Relaxed crystal structures

Hf5Al3N (P63/mcm), relaxed in r2SCAN:
{"group": "P6_3/mcm", "cell": {"a": 8.053, "c": 5.651}, "sites": [["Hf", "4d", "1/3", "2/3", 0], ["Hf", "6g", 0.225, 0, 0.25], ["Al", "6g", 0.5962, 0, 0.25], ["N", "2b", 0, 0, 0]]}

Hf2NbAl (Cmcm), relaxed in r2SCAN:
{"group": "Cmcm", "cell": {"a": 6.359, "b": 9.925, "c": 4.89}, "sites": [["Hf", "8g", 0.24, 0.1011, 0.25], ["Nb", "4c", 0, 0.3593, 0.25], ["Al", "4c", 0, 0.8381, 0.25]]}
